Relaxed structures from a DFT study of a vacancy of Si next to interstitial H in SiGe (F-43m); an ordered alloy

They can include metastable forms, forms that only their symmetry keeps from distorting, and reference structures, such as a clean host or a free molecule. Many lattices were held, and may come from another functional. Learned potentials proposed many of the starting structures, and made any amorphous part.

A supercell with the defect (32 Ge, 1 H and 31 Si atoms, charge -1, net moment 2 μB), relaxed in r2SCAN:
64
Lattice="-0.0001 0 -11.0936 11.0935 0 0.0001 0 -11.0935 0" pbc="T T T"
Ge 0.01 -5.574 -11.086
Ge 0.002 -0.008 -11.09
Si 1.397 -9.684 -9.731
Si 6.935 -9.709 -9.705
Si 4.159 -6.927 -9.72
Si 9.701 -6.936 -9.693
Si 1.388 -4.163 -9.709
Si 6.933 -4.176 -9.72
Si 4.169 -1.39 -9.713
Si 9.714 -1.401 -9.701
Ge 2.785 -11.059 -8.355
Ge 0.002 -8.324 -8.313
Ge 5.55 -8.309 -8.323
Ge 2.773 -5.552 -8.316
Ge 8.33 -5.537 -8.298
Ge 0.007 -2.787 -8.307
Ge 5.573 -2.771 -8.329
Ge 8.327 -0.005 -8.317
Si 1.391 -1.335 -6.986
Si 4.169 -9.7 -6.93
Si 9.714 -9.713 -6.921
Si 1.391 -6.934 -6.91
Si 6.928 -6.924 -6.917
Si 4.18 -4.162 -6.947
Si 9.762 -4.198 -6.88
Si 6.96 -1.402 -6.919
Ge 5.572 -11.086 -5.55
Ge 2.827 -2.672 -5.649
Ge 2.793 -8.313 -5.53
Ge 8.326 -8.318 -5.542
Ge 5.522 -5.557 -5.515
Ge 0.079 -5.55 -5.45
Ge 8.353 -2.793 -5.528
Ge 0.007 -0.014 -5.534
H 1.88 -3.53 -4.792
Si 1.388 -9.704 -4.158
Si 6.933 -4.165 -4.156
Si 4.18 -1.374 -4.158
Si 6.933 -9.694 -4.145
Si 4.058 -6.85 -4.099
Si 9.723 -6.938 -4.142
Si 9.761 -1.44 -4.125
Ge 2.472 -5.347 -2.972
Ge 5.509 -8.288 -2.802
Ge 8.318 -5.559 -2.762
Ge 0.076 -2.869 -2.769
Ge 5.522 -2.805 -2.763
Ge 2.773 -0.005 -2.769
Ge 8.33 -0.023 -2.785
Ge 0.009 -8.327 -2.747
Si 4.059 -4.222 -1.469
Si 4.159 -9.695 -1.393
Si 9.701 -9.721 -1.384
Si 1.421 -6.889 -1.432
Si 6.908 -6.936 -1.386
Si 9.723 -4.181 -1.382
Si 1.393 -1.411 -1.386
Si 6.928 -1.404 -1.396
Ge 5.551 -11.092 -0.012
Ge 2.763 -8.293 -0.028
Ge 8.313 -8.319 -0.002
Ge 5.51 -5.52 -0.032
Ge 2.794 -2.791 -0.007
Ge 8.327 -2.78 -0.004

A supercell with the defect (32 Ge, 1 H and 31 Si atoms, charge -1, net moment 2 μB), relaxed in HSE06:
64
Lattice="-0.0001 0 -11.0936 11.0935 0 0.0001 0 -11.0935 0" pbc="T T T"
Ge 0.009 -5.575 -11.086
Ge 0.003 -0.01 -11.091
Si 1.395 -9.684 -9.73
Si 6.935 -9.709 -9.706
Si 4.16 -6.928 -9.718
Si 9.701 -6.936 -9.693
Si 1.388 -4.162 -9.711
Si 6.932 -4.175 -9.721
Si 4.169 -1.389 -9.713
Si 9.713 -1.4 -9.702
Ge 2.784 -11.061 -8.354
Ge 0.003 -8.323 -8.311
Ge 5.551 -8.31 -8.321
Ge 2.775 -5.551 -8.316
Ge 8.328 -5.538 -8.299
Ge 0.007 -2.787 -8.308
Ge 5.572 -2.771 -8.328
Ge 8.328 -0.004 -8.317
Si 1.391 -1.336 -6.985
Si 4.168 -9.701 -6.931
Si 9.713 -9.712 -6.921
Si 1.395 -6.934 -6.911
Si 6.927 -6.924 -6.917
Si 4.181 -4.161 -6.948
Si 9.759 -4.195 -6.884
Si 6.959 -1.399 -6.921
Ge 2.828 -2.675 -5.645
Ge 5.572 -11.086 -5.55
Ge 2.795 -8.313 -5.529
Ge 8.326 -8.317 -5.541
Ge 0.078 -5.552 -5.451
Ge 5.523 -5.557 -5.515
Ge 8.353 -2.791 -5.531
Ge 0.007 -0.013 -5.534
H 1.876 -3.53 -4.79
Si 1.388 -9.703 -4.158
Si 6.934 -4.163 -4.158
Si 4.181 -1.372 -4.16
Si 6.932 -9.693 -4.146
Si 9.721 -6.939 -4.14
Si 4.059 -6.849 -4.098
Si 9.759 -1.437 -4.127
Ge 2.465 -5.348 -2.972
Ge 5.51 -8.287 -2.799
Ge 8.318 -5.558 -2.763
Ge 0.076 -2.869 -2.767
Ge 5.523 -2.805 -2.764
Ge 2.775 -0.004 -2.77
Ge 8.329 -0.022 -2.783
Ge 0.009 -8.328 -2.746
Si 4.06 -4.223 -1.471
Si 4.16 -9.695 -1.393
Si 9.701 -9.722 -1.385
Si 1.419 -6.892 -1.429
Si 6.91 -6.935 -1.386
Si 9.72 -4.182 -1.38
Si 1.397 -1.41 -1.386
Si 6.927 -1.404 -1.397
Ge 2.765 -8.295 -0.026
Ge 8.315 -8.32 -0.001
Ge 5.51 -5.523 -0.033
Ge 2.796 -2.792 -0.007
Ge 8.326 -2.78 -0.003
Ge 5.551 0.001 -0.011

A supercell with the defect (32 Ge, 1 H and 31 Si atoms, charge -1, net moment 2 μB), relaxed in PBEsol:
64
Lattice="-0.0001 0 -11.0936 11.0935 0 0.0001 0 -11.0935 0" pbc="T T T"
Si 1.395 -9.684 -9.73
Si 6.932 -9.71 -9.704
Si 4.151 -6.924 -9.721
Si 9.696 -6.937 -9.692
Si 1.383 -4.161 -9.712
Si 6.938 -4.182 -9.728
Si 4.162 -1.391 -9.712
Si 9.717 -1.407 -9.698
Ge 2.772 -11.071 -8.344
Ge 0.001 -8.315 -8.308
Ge 5.542 -8.307 -8.328
Ge 2.764 -5.55 -8.313
Ge 8.331 -5.534 -8.296
Ge 5.583 -2.765 -8.343
Ge 11.088 -2.804 -8.297
Ge 8.328 -0.003 -8.32
Si 4.193 -4.162 -6.96
Si 1.376 -1.359 -6.963
Si 4.161 -9.702 -6.93
Si 9.716 -9.718 -6.916
Si 1.364 -6.901 -6.88
Si 6.923 -6.928 -6.917
Si 9.778 -4.235 -6.852
Si 6.967 -1.407 -6.914
Ge 5.584 -11.073 -5.557
Ge 2.85 -2.681 -5.638
Ge 2.786 -8.3 -5.537
Ge 8.332 -8.311 -5.545
Ge 5.52 -5.556 -5.515
Ge 8.369 -2.794 -5.53
Ge 11.088 -0.025 -5.519
Ge 0.149 -5.457 -5.342
H 2.011 -3.612 -4.697
Si 1.383 -9.702 -4.16
Si 9.728 -6.92 -4.154
Si 6.935 -4.162 -4.159
Si 4.195 -1.359 -4.159
Si 6.938 -9.686 -4.14
Si 4.036 -6.832 -4.092
Si 9.776 -1.469 -4.089
Ge 2.411 -5.274 -3.046
Ge 0.144 -2.976 -2.859
Ge 0.003 -8.317 -2.753
Ge 5.496 -8.281 -2.815
Ge 8.311 -5.564 -2.762
Ge 5.52 -2.807 -2.766
Ge 2.764 -0.009 -2.772
Ge 8.331 -0.026 -2.788
Si 1.426 -6.866 -1.455
Si 4.038 -4.229 -1.487
Si 4.151 -9.693 -1.397
Si 9.696 -9.721 -1.384
Si 6.89 -6.935 -1.386
Si 9.727 -4.174 -1.401
Si 1.366 -1.441 -1.419
Si 6.924 -1.405 -1.393
Ge 5.542 -11.088 -0.015
Ge 2.755 -8.283 -0.039
Ge 8.306 -8.313 -0.009
Ge 0.004 -5.57 -0.004
Ge 5.497 -5.507 -0.041
Ge 2.787 -2.786 -0.021
Ge 8.334 -2.779 -0.013
Ge 0.001 -0.013 -0.006

A supercell with the defect (32 Ge, 1 H and 31 Si atoms, charge -1, net moment 2 μB), relaxed in RPBE:
64
Lattice="-0.0001 0 -11.0936 11.0935 0 0.0001 0 -11.0935 0" pbc="T T T"
Ge 0.006 -5.576 -11.09
Si 1.393 -9.675 -9.74
Si 6.934 -9.711 -9.703
Si 4.155 -6.925 -9.718
Si 9.696 -6.939 -9.69
Si 1.386 -4.162 -9.711
Si 6.94 -4.182 -9.724
Si 4.168 -1.391 -9.712
Si 9.716 -1.406 -9.697
Ge 2.778 -11.055 -8.36
Ge 0 -8.318 -8.306
Ge 5.547 -8.307 -8.325
Ge 2.764 -5.553 -8.311
Ge 8.336 -5.534 -8.289
Ge -0.001 -2.8 -8.298
Ge 5.581 -2.768 -8.334
Ge 8.327 -0.005 -8.318
Si 4.186 -4.165 -6.953
Si 1.382 -1.336 -6.986
Si 4.167 -9.702 -6.93
Si 9.716 -9.718 -6.916
Si 1.371 -6.911 -6.884
Si 6.925 -6.926 -6.914
Si 6.97 -1.409 -6.912
Si 9.788 -4.23 -6.849
Ge 2.838 -2.667 -5.653
Ge 5.581 -11.081 -5.554
Ge 2.789 -8.306 -5.534
Ge 8.333 -8.311 -5.544
Ge 5.519 -5.556 -5.511
Ge 8.372 -2.797 -5.526
Ge 0 -0.023 -5.522
Ge 0.154 -5.479 -5.346
H 1.89 -3.532 -4.781
Si 1.385 -9.703 -4.159
Si 6.938 -4.163 -4.158
Si 4.188 -1.366 -4.156
Si 6.939 -9.69 -4.14
Si 9.73 -6.926 -4.147
Si 4.036 -6.832 -4.093
Si 9.787 -1.472 -4.094
Ge 2.407 -5.285 -3.034
Ge 5.496 -8.283 -2.811
Ge 8.312 -5.565 -2.759
Ge 0.151 -2.971 -2.837
Ge 5.52 -2.81 -2.765
Ge 2.764 -0.009 -2.769
Ge 8.336 -0.034 -2.788
Ge 0.004 -8.324 -2.747
Si 1.424 -6.868 -1.453
Si 4.038 -4.228 -1.488
Si 4.155 -9.696 -1.396
Si 9.696 -9.724 -1.383
Si 6.894 -6.938 -1.384
Si 9.73 -4.18 -1.395
Si 1.375 -1.436 -1.407
Si 6.926 -1.407 -1.395
Ge 5.547 -11.091 -0.015
Ge 2.761 -8.279 -0.042
Ge 8.307 -8.317 -0.006
Ge 5.497 -5.511 -0.039
Ge 2.791 -2.788 -0.014
Ge 8.334 -2.779 -0.012
Ge 0 -0.015 -0.004
